Relaxed surfaces of AgCd2BS4 (I-42m)

Miller indices refer to the conventional cell with roughly a = 5.6 Å, c = 10.5 Å. A slab's termination, or an adsorbate's site, needn't be the most stable one. Unless it was free, the lattice is the bulk crystal's, which may come from another functional.

A (102) slab (6 Ag, 6 B, 12 Cd and 24 S atoms), relaxed in r2SCAN:
48
Lattice="5.6763 0 0 0 15.2915 0 0 0 24.5805" pbc="T T F"
S 4.278 7.477 7.058
S 4.063 11.704 7.412
S 3.911 14.728 7.516
S 4.729 3.5 7.732
Ag 3.085 5.496 7.956
Cd 3.181 9.43 7.973
B 3.169 13.133 8.059
Cd 3.1 1.76 8.163
S 1.666 12.993 9.111
Cd 5.454 7.178 9.208
Ag 5.615 10.946 9.348
Cd 0.027 14.913 9.322
B 5.633 3.464 9.398
S 1.105 5.029 9.463
S 1.093 1.858 9.556
S 1.539 9.022 9.833
S 4.458 3.367 10.973
S 3.934 7.442 11.315
S 3.84 10.564 11.316
Ag 2.88 1.294 11.422
Cd 2.748 5.217 11.384
B 2.731 8.958 11.375
Cd 2.719 12.828 11.466
S 4.506 14.595 11.576
S 1.668 8.884 13.004
Cd 5.557 10.651 13.114
Cd 5.586 2.971 13.197
Ag 0.041 6.894 13.158
B 5.569 14.522 13.205
S 1.095 0.745 13.265
S 1.002 12.915 13.265
S 1.619 4.821 13.607
S 4.377 14.458 14.747
S 3.931 6.33 15.024
S 3.943 3.159 15.117
B 2.795 4.724 15.183
Ag 2.777 12.534 15.232
Cd 2.865 8.567 15.259
Cd 2.616 1.01 15.373
S 4.504 10.487 15.469
Cd 0.262 6.428 16.417
B 0.331 10.347 16.522
Ag 0.247 2.692 16.624
Cd 0.343 14.049 16.607
S 1.891 4.688 16.849
S 1.073 8.751 17.065
S 1.225 11.776 17.169
S 1.44 0.711 17.523

A (103) slab (8 Ag, 8 B, 16 Cd and 32 S atoms), relaxed in r2SCAN:
64
Lattice="5.6763 0 0 0 19.8729 0 0 0 26.1046" pbc="T T F"
S 1.368 1.978 7.133
S 5.235 13.047 7.504
S 3.682 16.318 7.679
Ag 5.448 0.353 7.832
S 1.179 6.179 8.263
Cd 0.346 3.858 8.365
Cd 3.144 13.908 8.474
Ag 0.369 15.131 8.638
B 3.031 17.414 8.883
S 0.982 9.119 8.995
B 0.254 7.451 9.181
S 3.813 19.079 9.174
Cd 2.514 1.45 9.275
Cd 5.556 11.468 9.379
Ag 2.744 5.044 10.034
S 1.606 16.943 9.973
S 4.37 3.045 10.094
S 4.408 7.107 10.166
S 1.735 13.006 10.296
Cd 2.767 9.011 10.788
Cd 0.133 18.836 10.85
S 1.102 1.209 11.365
S 4.04 11.044 11.391
B 5.522 2.663 11.632
B 2.897 12.605 11.728
S 0.954 4.251 11.87
S 4.09 14.1 11.88
Cd 2.8 16.203 12.276
Cd 5.46 6.439 12.412
S 4.579 17.985 12.833
S 1.612 8.092 12.916
Ag 0.174 10.216 12.995
Ag 3.012 0.138 13.109
S 4.45 2.262 13.189
S 1.74 12.241 13.272
Cd 2.622 3.915 13.693
Cd 5.638 14.023 13.829
S 3.792 6.102 14.235
S 1.252 16.127 14.224
B 0.059 17.621 14.376
B 2.684 7.69 14.473
S 3.94 9.145 14.739
S 1.202 19.182 14.714
Cd 5.606 1.343 15.316
Cd 2.972 11.391 15.254
S 4.573 17.221 15.808
S 1.57 3.246 15.938
S 1.532 7.308 16.01
Ag 5.582 5.31 16.071
S 4.444 13.284 16.131
Cd 2.717 18.758 16.726
Cd 5.352 8.904 16.83
B 3.092 2.902 16.924
S 0.975 11.147 16.931
S 3.82 1.235 17.109
B 0.193 12.813 17.221
Ag 3.207 15.095 17.467
Cd 0.306 16.318 17.631
Cd 3.184 6.496 17.739
S 4.017 4.175 17.841
Ag 2.61 10 18.273
S 0.844 13.908 18.426
S 2.397 17.179 18.6
S 4.206 8.376 18.972

A (101) slab (6 Ag, 6 B, 12 Cd and 24 S atoms), relaxed in r2SCAN:
48
Lattice="5.6763 0 0 0 11.712 0 0 0 29.2952" pbc="T T F"
S 4.799 4.149 7.993
S 1.94 9.839 7.992
Ag 0.013 11.206 8.094
Cd 3.015 2.842 8.837
Cd 0.262 8.196 8.891
S 1.222 5.947 9.104
S 3.759 0.301 9.205
B 5.657 4.548 9.613
B 2.781 10.373 9.642
S 3.966 8.92 10.227
S 1.085 3.027 10.283
Cd 5.609 0.875 10.9
Cd 2.805 6.735 10.873
S 4.512 4.929 11.165
S 1.597 10.693 11.158
Ag 2.841 3.144 12.204
Ag 5.619 8.91 12.277
S 4.472 1.352 13.119
S 1.665 7.19 13.11
Cd 2.767 11.204 13.348
Cd 5.63 5.334 13.381
S 1.094 3.225 14.191
S 3.905 9.11 14.211
B 5.623 1.729 14.649
B 2.785 7.586 14.646
S 1.067 0.205 15.084
S 3.932 6.09 15.104
Cd 2.792 3.981 15.914
Cd 5.605 9.823 15.947
S 4.503 2.124 16.185
S 1.634 7.963 16.176
Ag 2.781 0.405 17.018
Ag 0.003 6.17 17.091
S 1.673 4.386 18.13
S 4.436 10.334 18.138
Cd 5.643 2.58 18.423
Cd 2.77 8.44 18.395
S 3.923 6.288 19.012
S 1.128 0.395 19.068
B 2.819 4.767 19.683
B 5.62 10.654 19.653
S 0.921 9.014 20.09
S 4.06 3.367 20.191
Cd 3.1 1.119 20.404
Cd 0.177 6.473 20.458
Ag 2.851 9.821 21.201
S 1.961 5.166 21.302
S 4.778 11.187 21.303
